Relaxed surfaces of NaYS2 (R-3m)

Miller indices refer to the conventional cell with roughly a = 4.0 Å, c = 19.8 Å. A slab's termination, or an adsorbate's site, needn't be the most stable one. Unless it was free, the lattice is the bulk crystal's, which may come from another functional.

A (10-14) slab (6 Na, 12 S and 6 Y atoms), relaxed in r2SCAN+rVV10:
24
Lattice="3.9618 0 0 0 8.0037 0 0 0 29.5235" pbc="T T F"
S 0 4.267 7.596
Na 1.981 2.171 7.704
S 0 7.962 7.781
Y 1.981 6.038 7.881
Y 0 0.114 10.516
Na 0 4.074 10.501
S 1.981 6.196 10.517
S 1.981 1.988 10.608
S 0 0.153 13.267
Y 1.981 2.046 13.355
S 0 3.94 13.428
Na 1.981 6.049 13.377
S 1.981 2.103 16.096
Na 0 7.998 16.147
Y 0 3.997 16.169
S 1.981 5.89 16.256
S 0 4.055 18.916
Na 1.981 1.969 19.023
Y 1.981 5.928 19.008
S 0 7.85 19.006
Y 0 0.005 21.643
S 1.981 6.084 21.743
Na 0 3.872 21.819
S 1.981 1.776 21.927

A (10-17) slab (14 Na, 28 S and 14 Y atoms), relaxed in r2SCAN+rVV10:
56
Lattice="7.9235 0 0 -1.9809 10.3548 0 0 0 30.5326" pbc="T T F"
Na 5.942 9.994 7.782
S -0.025 8.217 8.301
S 3.986 8.216 8.302
Y 1.979 6.46 8.908
Y 5.945 6.419 8.97
S 0.014 4.641 9.128
S 3.947 4.658 9.142
Na 2.012 2.772 9.868
Na 5.908 2.768 9.864
S -0.001 0.688 10.38
S 3.962 0.689 10.459
Y 0.021 9.201 10.849
Y 3.941 9.199 10.85
S 1.979 7.346 11.398
S 5.945 7.36 11.431
Na 0.004 5.303 12.002
Na 3.958 5.306 12.003
S 5.945 3.312 12.649
S 1.978 3.31 12.655
Y -0.001 1.467 13.072
Y 3.962 1.459 13.077
S -0.008 9.975 13.497
S 3.97 9.974 13.499
Na 1.98 7.975 14.201
Na 5.944 7.976 14.206
S 0.002 5.958 14.842
S 3.959 5.954 14.826
Y 1.983 4.105 15.269
Y 5.941 4.109 15.264
S -0.002 2.255 15.69
S 3.964 2.259 15.706
Na 1.98 0.237 16.327
Na 5.944 0.238 16.332
S 1.973 8.595 17.033
S 5.951 8.593 17.035
Y 0.001 6.746 17.461
Y 3.961 6.755 17.455
S 1.978 4.902 17.884
S 5.946 4.903 17.878
Na -0.004 2.91 18.531
Na 3.966 2.907 18.53
S 1.979 0.853 19.101
S 5.945 0.867 19.135
Y 2.002 9.37 19.682
Y 5.922 9.367 19.683
S 3.961 7.524 20.074
S 0.001 7.525 20.153
Na 2.016 5.445 20.669
Na 5.911 5.441 20.664
S -0.014 3.573 21.405
S 3.977 3.555 21.391
Y 1.979 1.794 21.563
Y 5.945 1.754 21.625
S -1.956 10.351 22.231
S 1.957 10.353 22.23
Na 0.001 8.574 22.75

A (0001) slab (4 Na, 8 S and 4 Y atoms), relaxed in r2SCAN+rVV10:
16
Lattice="3.9618 0 0 0 6.862 0 0 0 28.435" pbc="T T F"
Na 0 0.034 8.047
S 0 2.277 9.446
S 1.981 5.731 9.385
Y 0 4.548 10.902
Y 1.981 1.168 10.96
S 1.981 3.455 12.441
S 0 6.836 12.446
Na 0 2.283 14.221
Na 1.981 5.723 14.214
S 1.981 1.169 15.989
S 0 4.55 15.994
Y 1.981 3.458 17.533
Y 0 6.838 17.475
S 1.981 5.728 18.989
S 0 2.274 19.05
Na 1.981 1.109 20.388

A (1 0 -1 10) slab (7 Na, 14 S and 7 Y atoms), relaxed in r2SCAN+rVV10:
28
Lattice="3.9618 0 0 0 13.1882 0 0 0 27.0372" pbc="T T F"
S 0 2.194 7.713
Y 1.981 0.59 8.57
Na 0 7.055 8.603
S 0 12.003 9.109
S 1.981 5.402 9.298
Y 0 3.577 9.958
Na 1.981 10.389 10.19
S 1.981 1.909 10.891
S 0 8.37 11.018
Na 0 0.007 11.803
Y 1.981 6.561 11.789
S 0 4.846 12.487
S 1.981 11.321 12.829
Na 1.981 2.975 13.519
Y 0 9.569 13.519
S 1.981 7.817 14.208
S 0 1.105 14.55
Na 0 5.943 15.234
Y 1.981 12.578 15.248
S 0 10.769 16.02
S 1.981 4.041 16.147
Na 1.981 8.75 16.847
Y 0 2.374 17.079
S 1.981 0.548 17.74
S 0 7.135 17.929
Na 0 12.083 18.434
Y 1.981 5.36 18.467
S 0 3.757 19.324
